Relaxed structures: amorphous SiO2/HfO2 with an oxide layer of 75% Nd and 25% Ga

Each slab has the added oxide between SiO2 below and HfO2 above. Learned potentials melted, quenched and relaxed it. DFT then relaxed only its middle, for up to 12 steps.

A slab (Ga2Hf24Nd6O108Si24), relaxed in r2SCAN:
164
Lattice="10.5 0 0 0 10.5 0 0 0 29" pbc="T T F"
O 10.183 8.895 5.067
O 0.717 1.18 5.29
O 9.416 6.224 5.338
O 10.373 3.712 5.416
O 7.665 4.291 5.687
O 4.187 0.811 5.785
O 5.076 3.48 5.83
Si 9.2 7.764 5.833
Si 0.645 10.102 5.762
O 7.568 8.087 5.886
O 2.205 9.547 5.918
O 2.51 2.918 5.967
Si 9.216 4.729 5.992
Si 0.905 2.618 6.093
O 4.89 8.663 6.24
Si 3.995 2.358 6.359
Si 6.223 4.49 6.435
O 5.842 6.102 6.397
Si 3.746 9.859 6.458
Si 6.169 7.696 6.695
O 10.27 10.38 7.095
O 9.73 7.758 7.368
O 9.373 4.705 7.622
O 0.59 2.769 7.713
O 4.166 2.169 7.979
O 6.368 3.982 7.963
Si 9.988 9.17 8.109
O 3.679 10.112 8.078
O 6.127 0.39 8.26
O 6.428 7.874 8.319
Si 10.389 3.931 8.634
Si 4.596 0.791 8.741
O 0.977 9.071 8.729
O 8.571 9.499 8.786
O 1.067 4.918 9.101
Si 7.294 10.318 9.343
Si 6.421 4.598 9.504
O 2.71 7.153 9.458
O 7.088 6.095 9.844
O 9.641 3.247 9.867
Si 6.314 7.624 9.912
O 7.92 1.143 9.992
O 4.876 4.638 10
Si 1.638 8.304 9.98
Si 1.811 5.921 10.088
O 4.293 1.024 10.277
O 6.78 9.146 10.385
O 7.198 3.601 10.518
O 0.664 7.039 10.573
Si 8.41 2.519 10.658
O 5.067 7.379 10.901
O 2.03 9.381 11.077
O 2.589 5.046 11.201
Si 4.138 4.575 11.437
Si 4.306 1.408 11.865
Nd 9.104 6.487 11.969
O 4.181 3.077 12.061
O 8.824 2.249 12.162
O 0.239 0.439 12.359
Si 1.715 10.283 12.417
O 2.859 0.941 12.498
O 5.612 0.864 12.517
Si 5.437 7.074 12.521
O 4.806 5.486 12.604
O 7.022 6.969 12.604
O 10.074 4.842 12.872
O 10.291 8.033 12.933
Si 9.525 1.197 13.226
O 4.813 8.179 13.497
O 1.949 9.316 13.696
O 8.42 0.316 13.931
O 2.03 6.647 13.863
Si 1.043 7.946 13.888
Nd 1.131 4.352 14.211
O 10.338 2.135 14.303
Nd 6.232 10.131 14.426
Nd 5.844 3.672 14.534
O 5.26 1.569 15.118
O 5.613 6.126 15.103
O 8.856 6.434 15.545
Nd 3.704 7.441 15.498
O 0.605 8.015 15.464
O 4.113 3.888 15.991
O 7.471 3.972 15.975
Ga 10.448 1.636 16.092
O 7.36 8.655 16.109
O 4.305 9.597 16.094
Nd 3.276 1.396 16.175
O 0.724 5.478 16.172
Si 10.27 6.794 16.177
O 1.327 2.953 16.298
Hf 6.989 6.66 16.303
O 0.987 0.191 16.409
O 9.231 2.139 17.384
O 5.398 7.497 17.547
O 10.196 7.476 17.645
O 2.647 8.063 17.726
Ga 7.86 9.257 17.79
Hf 7.9 3.728 17.89
Hf 1.084 4.187 17.937
Hf 4.516 4.256 17.903
O 6.441 5.324 17.891
O 2.745 5.399 17.938
Hf 0.945 9.303 18.001
O 2.785 0.056 18.113
O 9.494 10.057 18.075
O 6.287 10.27 18.097
O 5.915 2.775 18.247
O 9.612 4.875 18.154
Hf 4.453 9.277 18.162
O 3.208 2.784 18.342
O 7.855 7.715 18.859
O 0.768 2.542 19.195
Hf 9.585 1.24 19.339
Hf 9.655 6.523 19.445
Hf 6.356 1.249 19.515
Hf 6.122 6.681 19.468
Hf 2.614 6.828 19.456
Hf 2.488 1.392 19.555
O 8.039 2.536 19.59
O 0.922 7.924 19.689
O 0.886 0.079 19.84
O 4.53 5.302 19.838
O 4.396 7.977 19.785
O 4.458 0.409 19.912
O 0.982 5.361 19.856
O 7.951 0.067 20.024
O 7.896 5.485 20.011
O 2.687 1.295 21.589
O 6.186 1.292 21.59
O 9.693 1.297 21.591
O 2.686 6.544 21.588
O 6.19 6.541 21.586
O 9.697 6.547 21.589
O 2.684 4.017 21.786
O 6.186 4.015 21.783
O 9.687 4.017 21.782
O 2.688 9.267 21.789
O 6.187 9.265 21.783
O 9.689 9.267 21.788
Hf 0.936 5.134 22.072
Hf 4.434 5.129 22.068
Hf 7.936 5.13 22.07
Hf 0.938 10.383 22.076
Hf 4.437 10.381 22.074
Hf 7.937 10.379 22.075
Hf 2.683 2.544 23.175
Hf 6.184 2.543 23.174
Hf 9.687 2.546 23.175
Hf 2.688 7.793 23.175
Hf 6.187 7.791 23.172
Hf 9.69 7.795 23.177
O 4.435 1.248 23.548
O 7.933 1.248 23.546
O 0.937 1.253 23.548
O 0.937 6.501 23.548
O 4.438 6.496 23.541
O 7.938 6.498 23.541
O 0.933 3.695 23.601
O 4.435 3.689 23.596
O 7.935 3.69 23.597
O 0.939 8.943 23.605
O 4.439 8.938 23.599
O 7.935 8.939 23.6

A slab (Ga2Hf24Nd6O108Si24), relaxed in r2SCAN:
164
Lattice="10.5 0 0 0 10.5 0 0 0 29" pbc="T T F"
O 1.71 0.561 5.093
O 2.025 3.406 5.22
O 8.828 3.955 5.531
O 2.77 6.049 5.483
O 9.518 6.581 5.473
O 4.935 7.755 5.596
O 2.35 8.626 5.601
O 10.242 9.147 5.566
Si 1.447 2 5.814
O 10.325 1.927 5.936
Si 1.227 9.735 5.936
O 7.623 1.511 6.041
Si 3.375 7.465 6.051
O 7.717 8.217 6.147
Si 2.111 4.739 6.196
Si 8.882 2.516 6.308
Si 9.522 5.212 6.315
Si 9.323 7.994 6.255
Si 6.15 8.318 6.567
O 0.576 4.932 6.695
O 5.924 9.937 6.66
Si 6.875 0.625 7.207
O 2.175 1.933 7.271
O 3.033 4.495 7.492
O 1.116 10.161 7.526
O 8.635 5.38 7.683
O 3.365 7.484 7.676
O 9.944 7.774 7.761
O 8.842 2.826 7.906
O 5.944 7.46 7.947
O 8.086 10.448 8.053
O 5.98 1.523 8.2
Si 1.67 0.915 8.423
Si 8.258 4.146 8.658
Si 4.543 7.228 8.766
O 6.67 3.954 8.881
Si 3.386 4.432 9.051
O 2.895 0.347 9.32
Si 5.786 2.665 9.31
O 4.263 3.115 9.334
O 4.238 5.759 9.415
Si 9.912 7.903 9.389
O 0.776 1.813 9.464
Si 8.361 10.266 9.636
O 4.492 8.416 9.841
O 9.769 9.496 9.775
O 2.092 4.142 10.016
O 9.098 4.24 9.988
O 8.56 7.193 9.987
O 0.771 7.528 10.204
O 7.254 9.366 10.41
O 8.546 1.128 10.501
Si 1.424 2.779 10.625
O 6.141 2.128 10.803
Si 2.86 0.299 10.941
Si 7.483 7.853 11.042
O 6.029 7.224 11.311
O 2.494 1.828 11.435
O 1.561 9.882 11.386
Si 1.514 8.216 11.527
Si 4.527 8.367 11.518
Si 7.491 1.74 11.623
Si 9.333 4.075 11.56
O 3.012 7.635 11.613
O 4.178 10.15 11.608
O 0.315 3.282 11.705
O 8.198 3.088 12.171
O 9.442 5.457 12.262
O 8.298 8.029 12.46
O 7.371 0.66 12.779
O 0.691 8.036 12.891
Nd 9.781 10.335 12.965
O 4.937 8.403 13.129
Nd 0.857 5.497 13.511
Nd 5.342 0.02 14.017
O 2.867 6.274 14.106
Si 8.481 7.667 14.056
Nd 5.112 6.241 14.158
O 10.1 1.216 14.577
O 9.654 6.704 14.637
O 8.876 9.151 14.625
O 7.16 7.244 14.856
O 10.275 4.116 15.003
O 3.404 10.024 15.251
O 4.523 1.798 15.351
O 7.414 2.551 15.378
Nd 2.44 8 15.633
Hf 9.314 2.557 15.749
O 4.492 7.224 16.048
Ga 5.778 2.927 16.083
O 5.229 4.701 16.065
Ga 9.74 5.613 16.129
O 5.91 10.076 16.257
O 1.004 6.031 16.471
Nd 7.775 8.926 16.681
Hf 4.149 0.431 16.899
O 8.744 4.443 17.146
O 9.946 1.871 17.615
Hf 4.641 5.946 17.6
O 9.985 9.515 17.616
O 2.454 9.656 17.615
O 5.67 2.014 17.724
O 2.56 1.68 17.818
O 9.252 6.961 17.769
O 6.358 7.176 17.918
O 2.848 7.141 17.964
Hf 0.883 0.331 18.184
O 3.146 4.619 18.439
Hf 1.419 5.73 18.358
Hf 7.756 5.647 18.503
O 5.925 4.69 18.664
O 7.827 9.316 19.058
O 4.586 9.629 19.055
O 0.727 4.071 19.208
Hf 9.668 8.352 19.325
Hf 6.258 2.833 19.435
Hf 9.588 2.836 19.418
Hf 2.605 2.887 19.37
Hf 2.856 8.557 19.4
Hf 6.114 8.422 19.547
O 8.126 4.158 19.731
O 0.96 9.507 19.711
O 0.858 6.968 19.828
O 0.881 1.65 19.89
O 7.912 1.675 19.898
O 4.455 7.119 19.926
O 4.396 2.128 19.99
O 7.974 6.979 20.013
O 2.671 2.947 21.575
O 6.171 2.954 21.581
O 9.665 2.951 21.57
O 2.679 8.195 21.571
O 6.186 8.202 21.575
O 9.67 8.197 21.566
O 2.678 0.42 21.763
O 6.176 0.424 21.77
O 9.672 0.423 21.76
O 2.676 5.668 21.771
O 6.175 5.674 21.778
O 9.675 5.668 21.767
Hf 0.924 1.535 22.049
Hf 4.426 1.538 22.061
Hf 7.924 1.542 22.055
Hf 0.925 6.781 22.053
Hf 4.426 6.786 22.06
Hf 7.928 6.79 22.057
Hf 9.676 9.451 23.149
Hf 2.672 4.197 23.163
Hf 6.173 4.204 23.167
Hf 9.671 4.198 23.159
Hf 2.677 9.449 23.153
Hf 6.181 9.452 23.159
O 0.916 2.901 23.524
O 4.419 2.904 23.537
O 7.924 2.909 23.533
O 0.925 8.154 23.519
O 4.431 8.155 23.53
O 7.936 8.158 23.532
O 0.927 0.095 23.574
O 4.426 0.095 23.583
O 7.929 0.102 23.581
O 0.923 5.345 23.587
O 4.42 5.347 23.591
O 7.925 5.352 23.588

A slab (Ga2Hf24Nd6O108Si24), relaxed in r2SCAN:
164
Lattice="10.5 0 0 0 10.5 0 0 0 29" pbc="T T F"
O 8.546 9.016 5.103
O 9.991 1.163 5.3
O 8.214 6.169 5.333
O 1.482 3.083 5.729
O 9.409 3.753 5.746
O 6.736 4.058 5.929
Si 7.879 7.685 5.867
Si 9.007 10.452 5.855
O 2.165 5.665 6.012
O 6.249 7.796 6.022
O 7.59 0.715 6.072
Si 10.462 2.546 6.09
Si 8.198 4.75 6.176
O 4.088 3.887 6.349
O 3.49 7.952 6.316
Si 2.477 4.132 6.497
O 5.176 10.099 6.538
Si 4.969 8.501 6.76
Si 2.273 7.023 6.91
Si 5.566 3.624 6.978
O 0.841 7.789 6.96
Si 6.334 0.602 7.09
O 9.816 9.944 7.18
O 5.664 2.043 7.29
O 8.616 7.689 7.305
O 10.492 2.224 7.672
Si 10.016 8.405 7.681
O 8.33 4.993 7.793
O 2.137 4.033 8.082
O 4.992 8.235 8.349
O 5.89 4.426 8.377
O 2.608 6.528 8.435
O 6.987 0.029 8.455
Si 7.31 4.896 9.057
Si 10.317 1.646 9.219
O 0.098 8.621 9.2
Si 2.397 5.123 9.258
O 2.773 9.001 9.445
O 9.2 0.51 9.508
O 1.147 0.668 9.518
O 6.976 6.365 9.62
Si 4.398 9.124 9.609
Si 1.294 9.565 9.82
Si 7.759 10.421 9.873
O 4.663 0.144 9.987
O 7.669 3.719 10.055
O 9.957 2.891 10.184
O 7.694 8.821 10.194
O 3.518 4.527 10.39
O 1.31 5.302 10.478
Si 6.72 7.609 10.617
O 5.142 8.139 10.801
Nd 5.53 2.156 10.874
O 7.162 0.768 11.063
Si 8.791 3.407 11.378
O 1.31 9.245 11.431
Si 2.44 4.948 11.659
O 9.15 5.004 11.869
O 7.258 6.985 12.022
O 9.835 7.579 12.131
O 7.291 3.185 12.241
O 9.541 2.459 12.525
O 2.906 6.231 12.454
Si 8.743 6.44 12.475
Si 0.186 8.888 12.563
O 2.095 3.719 12.673
O 9.759 10.191 12.776
Nd 3.469 8.268 12.94
O 4.952 2.129 13.156
Si 9.926 1.212 13.431
O 1.038 1.469 13.647
O 1.127 8.53 13.81
O 5.723 5.121 13.876
O 5.622 8.211 13.863
Si 1.702 2.894 14.031
Hf 6.547 3.415 14.028
O 8.46 6.454 14.106
Ga 6.525 6.663 14.299
Si 4.415 1.641 14.638
O 4.272 0.061 14.78
O 9.093 1.133 14.787
O 3.015 2.48 14.944
O 0.843 3.713 15.146
O 3.312 8.114 15.271
O 7.901 3.778 15.406
O 5.525 2.394 15.58
Ga 1.566 8.469 15.643
Hf 5.146 8.891 15.723
Nd 9.657 5.201 15.789
O 6.302 7.087 16.12
O 0.765 6.887 16.236
Nd 8.973 9.949 16.193
O 0.936 10.09 16.247
O 6.615 10.128 16.308
Nd 1.848 3.128 17.307
Nd 6.92 3.133 17.417
O 8.103 5.395 17.721
O 8.22 0.98 17.848
O 5.121 8.618 17.823
O 2.877 1.093 17.875
O 2.741 5.245 17.89
O 0.127 4.747 18.039
O 10.341 8.622 17.956
Hf 6.519 6.737 18.137
O 2.421 8.435 18.071
O 7.728 8.476 18.145
Hf 1.277 6.694 18.219
O 5.55 4.778 18.303
Hf 1.276 10.235 18.297
O 0.333 1.694 18.358
Hf 6.505 10.221 18.395
O 5.622 1.619 18.535
Hf 9.151 5.117 19.447
Hf 3.937 1.292 19.533
Hf 9.264 1.318 19.543
Hf 3.947 5.108 19.473
Hf 3.884 8.458 19.513
O 5.123 6.841 19.643
Hf 9.193 8.46 19.565
O 10.391 6.733 19.716
O 3.091 3.203 19.823
O 8.34 3.216 19.771
O 5.099 10.07 19.879
O 10.402 10.162 19.876
O 2.607 6.699 20.012
O 7.835 6.653 19.981
O 2.585 10.193 20.023
O 7.856 10.233 20.043
O 3.826 1.444 21.662
O 9.078 1.447 21.671
O 3.825 4.948 21.664
O 9.075 4.95 21.671
O 3.827 8.447 21.663
O 9.077 8.446 21.67
O 1.298 1.452 21.862
O 6.55 1.454 21.862
O 1.297 4.951 21.859
O 6.549 4.953 21.862
O 1.299 8.45 21.861
O 6.551 8.453 21.864
Hf 2.412 3.202 22.147
Hf 2.413 6.701 22.147
Hf 2.414 10.201 22.148
Hf 7.664 3.202 22.154
Hf 7.665 6.702 22.156
Hf 7.666 10.202 22.155
Hf 5.077 1.45 23.247
Hf 5.077 4.951 23.248
Hf 5.077 8.451 23.249
Hf 10.33 1.451 23.254
Hf 10.33 4.951 23.253
Hf 10.33 8.45 23.253
O 3.783 3.199 23.618
O 9.034 3.203 23.627
O 3.784 6.702 23.619
O 9.035 6.703 23.629
O 3.784 10.199 23.62
O 9.036 10.198 23.628
O 0.976 3.202 23.675
O 6.224 3.201 23.675
O 0.977 6.7 23.674
O 6.224 6.701 23.676
O 0.976 10.202 23.674
O 6.224 10.204 23.675

A slab (Ga2Hf24Nd6O108Si24), relaxed in r2SCAN:
164
Lattice="10.5 0 0 0 10.5 0 0 0 29" pbc="T T F"
O 1.194 2.421 5.023
O 9.444 0.815 5.382
O 3.773 2.955 5.448
O 1.853 4.984 5.405
O 1.628 7.661 5.5
Si 2.246 3.444 5.74
O 3.962 6.274 5.727
O 5.391 8.342 5.657
O 7.312 9.922 5.681
O 5.031 0.62 5.797
Si 0.433 1.247 5.845
O 1.341 10.381 5.801
O 9.752 8.802 5.971
Si 2.404 6.354 6.096
O 6.418 5.698 6.228
Si 0.856 8.887 6.239
Si 8.786 10.09 6.234
Si 5.823 9.786 6.27
Si 4.861 2.137 6.355
O 6.269 3.005 6.367
Si 5.295 6.881 6.37
Si 6.443 4.4 7.22
O 0.125 1.775 7.348
O 2.088 3.343 7.339
O 2.34 6.485 7.725
O 1.108 8.76 7.837
O 8.699 10.322 7.849
O 4.353 1.982 7.906
O 5.719 9.681 7.899
O 5.27 7.155 7.972
O 5.158 4.375 8.215
Si 0.986 2.712 8.328
O 7.704 4.504 8.251
Si 1.553 7.498 8.738
Si 5.941 8.342 8.828
O 7.562 8.223 8.923
Si 4.683 3.045 9.048
O 0.121 3.906 8.975
O 0.254 6.681 9.235
Si 8.141 9.739 9.243
O 1.727 1.993 9.59
O 2.635 8.031 9.788
O 6.971 0.055 9.945
Si 7.575 4.697 9.928
Si 0.078 5.234 9.926
O 5.331 8.129 10.315
O 9.397 9.625 10.257
O 6.388 5.739 10.389
O 4.583 2.625 10.51
O 9.06 5.214 10.528
O 7.366 3.306 10.659
O 1.598 10.138 10.736
Si 1.488 1.22 11.006
O 1.283 5.184 11.034
Si 5.345 6.717 11.193
Si 2.503 8.877 11.192
O 10.376 1.388 11.342
O 3.826 6.074 11.405
Si 9.559 10.429 11.637
Nd 5.6 0.24 11.717
Si 2.292 6.105 11.984
O 1.724 7.673 12.036
O 3.758 9.411 11.988
O 8.206 0.589 12.308
O 2.331 1.655 12.287
Nd 8.754 2.908 12.408
O 5.876 7.099 12.631
O 10.22 9.552 12.767
O 4.75 1.586 13.438
O 1.947 5.734 13.505
O 6.665 9.487 13.557
Si 3.148 1.678 13.742
O 10.11 3.987 13.855
O 8.13 7.217 13.874
Nd 10.295 7.575 13.858
Si 6.644 7.829 13.897
Ga 8.063 0.192 14.125
O 2.902 3.174 14.333
O 7.816 2.054 14.35
Ga 1.409 4.222 14.419
O 2.8 0.582 14.887
O 9.162 9.646 15.103
O 5.668 7.692 15.156
Nd 5.708 2.713 15.428
O 10.35 1.591 15.485
Hf 9.488 3.236 15.843
Nd 4.389 9.436 15.761
O 5.988 0.631 16.142
O 0.758 4.421 16.077
O 0.144 7.819 16.086
O 7.493 3.763 16.409
Si 9.421 8.857 16.484
Nd 1.391 0.868 17.035
O 8.036 8.31 17.004
O 2.526 9.191 17.264
O 2.491 2.76 17.72
O 10.208 9.649 17.706
O 5.189 2.689 17.794
O 10.208 2.925 17.782
O 2.569 6.066 17.791
O 5.181 9.352 17.939
O 5.362 6.021 18.043
Hf 1.323 4.391 18.146
O 7.79 5.961 18.072
O 0.046 6.055 18.082
Hf 1.36 7.662 18.063
Hf 6.29 0.776 18.182
Hf 6.694 4.269 18.375
Hf 6.682 7.69 18.383
O 7.631 2.191 18.584
O 7.544 9.991 18.92
O 2.774 0.706 19.254
Hf 3.781 2.566 19.361
Hf 3.944 6.042 19.454
Hf 9.187 6.018 19.529
Hf 3.827 9.525 19.486
Hf 9.304 2.629 19.56
O 2.751 7.825 19.597
Hf 9.288 9.469 19.587
O 2.771 4.336 19.674
O 8.084 7.725 19.84
O 5.216 0.834 19.901
O 10.201 0.801 19.945
O 5.288 4.237 19.948
O 8.08 4.289 19.851
O 0.133 7.885 19.852
O 0.121 4.253 19.956
O 5.295 7.781 19.996
O 4.118 2.545 21.628
O 9.368 2.546 21.627
O 4.117 6.048 21.627
O 9.367 6.048 21.625
O 4.117 9.546 21.626
O 9.367 9.549 21.625
O 1.396 2.539 21.823
O 6.646 2.541 21.824
O 1.396 6.038 21.822
O 6.646 6.039 21.825
O 1.396 9.539 21.822
O 6.646 9.539 21.822
Hf 0.282 0.789 22.111
Hf 5.533 0.789 22.11
Hf 0.283 4.289 22.111
Hf 5.533 4.291 22.112
Hf 0.283 7.79 22.109
Hf 5.533 7.79 22.111
Hf 2.869 2.538 23.213
Hf 8.12 2.54 23.212
Hf 2.868 6.039 23.212
Hf 8.119 6.039 23.211
Hf 2.869 9.538 23.211
Hf 8.119 9.539 23.211
O 1.724 0.788 23.637
O 4.164 0.791 23.583
O 6.974 0.789 23.635
O 9.415 0.794 23.584
O 1.723 4.288 23.637
O 4.164 4.293 23.584
O 6.974 4.289 23.639
O 9.415 4.295 23.581
O 1.723 7.788 23.635
O 4.164 7.794 23.584
O 6.974 7.789 23.636
O 9.415 7.794 23.582

A slab (Ga2Hf24Nd6O108Si24), relaxed in r2SCAN:
164
Lattice="10.5 0 0 0 10.5 0 0 0 29" pbc="T T F"
O 4.05 3.231 5.184
O 6.595 4.036 5.257
O 1.349 4.02 5.437
O 7.47 6.649 5.447
O 6.12 1.372 5.594
O 5.039 7.69 5.602
O 3.249 5.728 5.667
Si 5.555 2.891 5.769
O 6.96 9.418 5.804
Si 2.902 4.169 5.917
O 9.084 4.483 5.855
Si 7.578 5.099 6.021
Si 6.583 7.89 6.083
O 8.576 0.774 6.275
Si 0.034 3.964 6.421
Si 3.808 7.034 6.431
Si 7.029 0.372 6.53
O 2.605 8.134 6.541
O 0.008 2.388 6.809
O 0.534 10.145 6.773
Si 9.966 0.881 7.085
O 5.448 2.96 7.375
Si 1.488 8.949 7.427
O 2.979 3.756 7.508
O 0.316 5.029 7.613
O 6.995 5.216 7.556
O 6.71 7.757 7.708
O 4.504 6.445 7.805
O 0.514 7.755 7.982
O 6.599 0.377 8.154
Si 4.164 3.02 8.332
Si 6.077 6.374 8.275
O 2.411 9.719 8.512
O 9.461 0.794 8.615
Si 0.559 6.25 8.623
O 3.743 1.508 8.741
O 1.284 1.473 9.189
Si 2.594 0.576 9.298
O 9.602 6.166 9.495
O 1.85 6.135 9.576
O 4.474 3.804 9.728
Si 6.574 0.455 9.823
O 6.719 6.289 9.761
Si 10.409 1.031 9.906
O 8.405 8.38 9.967
Si 8.263 6.785 10.193
O 6.059 1.903 10.35
O 7.974 0.276 10.642
O 5.612 9.838 10.593
O 10.453 10.071 10.638
O 2.822 0.133 10.819
O 10.257 2.112 11.047
Si 5.094 3.02 11.022
Si 8.942 9.503 10.983
Si 1.65 5.977 11.204
O 0.882 4.541 11.273
O 8.675 3.984 11.366
Si 10.163 3.576 11.712
O 8.037 6.56 11.796
O 0.897 7.245 11.794
O 3.877 2.321 11.893
O 3.081 5.856 12.008
O 5.789 4.001 12.1
Si 5.293 9.415 12.138
Si 3.175 0.888 12.191
O 4.793 7.878 12.209
Ga 7.409 4.861 12.254
O 9.087 9.01 12.489
O 4.187 10.347 12.886
O 1.829 0.963 13.074
Si 3.805 6.854 13.065
O 6.532 9.602 13.195
O 10.449 3.384 13.314
Nd 0.758 8.824 13.313
Ga 1.467 2.531 13.982
O 7.62 5.155 14.034
Nd 7.938 7.56 13.992
O 2.812 7.767 14.015
O 4.731 6.112 14.17
O 6.27 1.683 14.29
Si 6.787 0.196 14.499
O 10.046 7.312 14.646
Nd 5.163 3.761 14.696
O 8.405 10.44 14.742
O 2.908 3.126 14.866
Nd 9.264 4.138 15.308
O 0.504 2.106 15.502
O 6.09 9.873 15.738
Nd 4.463 7.917 15.837
Hf 9.708 0.672 16.096
O 0.665 9.629 16.113
O 0.861 4.767 16.155
O 6.705 7.444 16.213
O 8.478 2.333 16.371
O 6.515 4.316 16.453
Nd 0.74 6.978 16.56
Hf 1.865 3.102 16.94
O 3.598 3.925 17.31
O 2.704 8.212 17.406
O 8.707 7.807 17.548
Hf 7.005 9.167 17.545
O 8.412 0.14 17.592
O 2.926 1.094 17.598
O 8.697 4.765 17.642
O 4.744 6.411 17.682
Hf 7.248 3.015 17.838
Hf 6.937 6.091 17.831
O 0.324 1.132 17.881
Hf 1.735 9.995 17.864
O 5.076 9.588 18.113
O 5.945 1.664 18.383
O 0.956 3.623 18.645
O 0.332 6.412 18.816
O 6.187 4.501 18.98
O 6.377 7.713 18.973
Hf 4.281 0.939 19.109
Hf 4.195 4.529 19.088
Hf 4.304 7.892 19.134
O 0.312 9.47 19.2
Hf 9.473 0.678 19.27
Hf 9.917 4.616 19.251
Hf 9.524 7.848 19.346
O 8.639 2.636 19.498
O 3.106 9.697 19.671
O 3.484 2.691 19.766
O 3.271 6.192 19.782
O 8.393 6.152 19.777
O 8.265 9.585 19.782
O 4.384 0.91 21.392
O 9.633 0.911 21.385
O 4.382 4.407 21.393
O 9.631 4.408 21.387
O 4.379 7.905 21.386
O 9.629 7.906 21.381
O 1.854 0.91 21.586
O 7.101 0.906 21.583
O 1.851 4.408 21.587
O 7.1 4.405 21.585
O 1.848 7.908 21.576
O 7.099 7.907 21.575
Hf 2.968 2.659 21.877
Hf 8.217 2.656 21.87
Hf 2.965 6.159 21.87
Hf 8.215 6.157 21.864
Hf 2.965 9.657 21.868
Hf 8.215 9.656 21.862
Hf 0.379 0.906 22.973
Hf 5.63 0.904 22.977
Hf 0.376 4.407 22.976
Hf 5.629 4.406 22.978
Hf 0.376 7.907 22.968
Hf 5.628 7.904 22.97
O 9.58 2.659 23.347
O 4.33 6.16 23.348
O 9.578 6.162 23.343
O 4.331 9.655 23.343
O 9.58 9.658 23.338
O 1.522 2.658 23.4
O 4.331 2.66 23.356
O 6.774 2.654 23.396
O 1.521 6.16 23.394
O 6.773 6.158 23.392
O 1.523 9.654 23.392
O 6.775 9.653 23.392

A slab (Ga2Hf24Nd6O108Si24), relaxed in r2SCAN:
164
Lattice="10.5 0 0 0 10.5 0 0 0 29" pbc="T T F"
O 5.556 5.339 5.282
O 2.915 6.08 5.309
O 3.831 10.454 5.322
O 4.749 7.971 5.403
O 6.627 9.704 5.426
O 1.243 9.675 5.556
O 7.293 3.114 5.834
Si 4.431 6.442 5.788
O 9.223 9.119 5.824
O 1.045 4.351 5.943
O 0.517 7.113 5.941
Si 5.069 9.499 5.861
Si 2.395 0.167 6.12
O 1.891 1.73 6.175
O 9.864 2.401 6.246
Si 1.555 5.878 6.199
Si 6.113 4.17 6.281
Si 0.204 8.68 6.333
Si 7.862 9.688 6.502
Si 0.844 2.901 6.679
Si 8.362 2.306 6.812
O 4.822 3.277 6.753
O 8.015 0.734 6.991
O 4.457 6.346 7.402
O 5.171 9.845 7.46
O 6.718 4.893 7.619
O 2.683 10.059 7.607
O 7.599 8.615 7.717
O 1.917 5.953 7.78
O 0.293 8.938 7.94
Si 4.509 2.993 8.333
O 8.348 3.036 8.283
O 0.941 3.118 8.293
Si 4.021 10.445 8.442
O 3.85 1.557 8.532
Si 3.371 5.82 8.464
Si 7.117 3.914 8.863
O 3.652 4.265 8.882
O 5.891 2.919 9.181
Si 7.675 8.65 9.366
Si 0.295 8.857 9.545
O 3.395 6.761 9.77
O 7.08 7.213 9.83
Si 0.896 3.61 9.895
O 9.213 8.752 9.934
O 1.076 10.203 9.906
O 3.992 9.923 9.953
O 6.828 9.807 10.14
O 7.38 4.635 10.231
O 1.635 5.005 10.333
O 0.964 7.613 10.415
O 1.65 2.355 10.592
O 9.966 3.929 10.648
Si 2.127 6.5 10.769
Si 7.113 6.08 10.949
Si 1.176 0.856 11.044
O 4.516 1.742 11.25
Si 3.97 0.267 11.366
O 10.167 1.007 11.467
O 5.787 5.778 11.764
O 8.513 6.044 11.805
Si 6.689 9.957 11.793
O 2.435 0.275 11.971
Si 9.375 4.592 12.05
O 7.269 0.908 12.251
Nd 5.901 3.036 12.317
O 2.668 6.522 12.292
O 5.059 9.918 12.301
O 7.389 8.706 12.468
O 8.395 3.474 12.712
Ga 4.352 5.99 12.914
Hf 9.147 1.421 13.101
O 10.43 5.198 13.109
O 4.106 4.202 13.266
Nd 9.308 7.93 13.295
O 9.765 10.134 13.745
O 0.49 2.235 13.766
Nd 1.785 4.12 14.033
O 5.078 6.991 14.27
O 5.444 1.769 14.393
O 6.548 4.729 14.906
O 7.643 7.174 14.962
Nd 4.848 9.956 15.039
O 8.671 1.732 15.123
Si 6.243 6.328 15.208
O 10.401 8.095 15.341
Nd 0.677 0.608 15.395
Hf 5.293 3.205 15.659
O 1.506 5.959 15.719
O 2.998 0.642 15.784
O 3.502 4.102 15.842
O 2.7 8.334 15.786
Nd 8.947 3.977 15.98
Si 1.254 7.525 16.006
O 7.079 9.781 15.97
O 0.747 3.591 16.213
Hf 8.313 8.233 16.662
O 5.777 6.418 16.761
Hf 8.006 0.92 16.891
O 6.89 2.829 16.962
O 9.096 6.261 17.037
Hf 2.283 4.596 17.222
O 9.432 9.883 17.195
O 4.587 2.233 17.3
O 4.633 9.68 17.419
O 9.296 2.35 17.584
O 1.145 7.823 17.628
O 1.101 0.803 17.704
Hf 3.156 0.881 17.816
Hf 3.268 8.136 17.826
O 3.385 6.114 18.053
O 2.244 2.941 18.419
O 7.24 8.108 18.351
O 6.911 0.621 18.616
O 7.314 5.132 18.848
Hf 5.551 6.03 18.775
Hf 0.309 2.448 18.861
Hf 5.827 2.443 18.879
Hf 0.385 9.547 18.868
O 2.424 9.607 18.859
Hf 9.03 6.046 18.966
Ga 6.024 9.458 18.961
O 4.852 4.225 19.339
O 10.058 4.367 19.311
O 4.773 7.913 19.357
O 9.757 7.91 19.441
O 9.959 0.737 19.537
O 4.491 1.002 19.454
O 0.659 2.578 21.061
O 5.91 2.578 21.059
O 0.661 6.078 21.063
O 5.911 6.079 21.061
O 0.664 9.572 21.066
O 5.911 9.575 21.062
O 3.383 2.586 21.255
O 8.632 2.577 21.253
O 3.381 6.088 21.257
O 8.633 6.081 21.257
O 3.383 9.583 21.256
O 8.635 9.577 21.256
Hf 4.498 0.834 21.542
Hf 9.749 0.828 21.544
Hf 4.498 4.336 21.543
Hf 9.748 4.329 21.544
Hf 4.5 7.835 21.545
Hf 9.752 7.829 21.548
Hf 1.912 2.584 22.645
Hf 7.16 2.577 22.643
Hf 1.912 6.084 22.649
Hf 7.163 6.078 22.646
Hf 1.915 9.582 22.65
Hf 7.164 9.577 22.646
O 0.617 0.834 23.018
O 5.865 0.832 23.017
O 0.617 4.334 23.019
O 5.867 4.332 23.017
O 0.621 7.829 23.024
O 5.871 7.83 23.019
O 3.059 0.835 23.067
O 8.308 0.828 23.068
O 3.059 4.335 23.069
O 8.308 4.326 23.067
O 3.064 7.836 23.076
O 8.313 7.83 23.074
